Relaxed surfaces of SiP2Hg2S (I-4m2)

Miller indices refer to the conventional cell with roughly a = 3.9 Å, c = 17.4 Å. A slab's termination, or an adsorbate's site, needn't be the most stable one. Unless it was free, the lattice is the bulk crystal's, which may come from another functional.

A (001) slab (8 Hg, 8 P, 4 S and 4 Si atoms), relaxed in r2SCAN with the first 12 atoms held:
24
Lattice="5.4727 0 0 0 5.4727 0 0 0 32.3026" pbc="T T F"
Hg 0 0 12.815
Hg 2.736 2.736 12.815
S 1.368 1.368 14.483
S 4.105 4.105 14.483
Hg 2.736 0 16.151
Hg 0 2.736 16.151
P 4.105 1.368 17.76
P 1.368 4.105 17.76
Si 0 0 19.024
Si 2.736 2.736 19.024
P 1.368 1.368 20.288
P 4.105 4.105 20.288
Hg 0 0 7.991
P 1.624 1.624 8.602
P 3.848 3.848 8.602
Si 2.736 0 9.929
Si 0 2.736 9.929
P 4.116 1.356 11.209
P 1.356 4.116 11.209
Hg 2.736 0 21.906
Hg 0 2.736 21.906
S 4.363 1.11 23.631
S 1.11 4.363 23.631
Hg 2.736 2.736 23.915
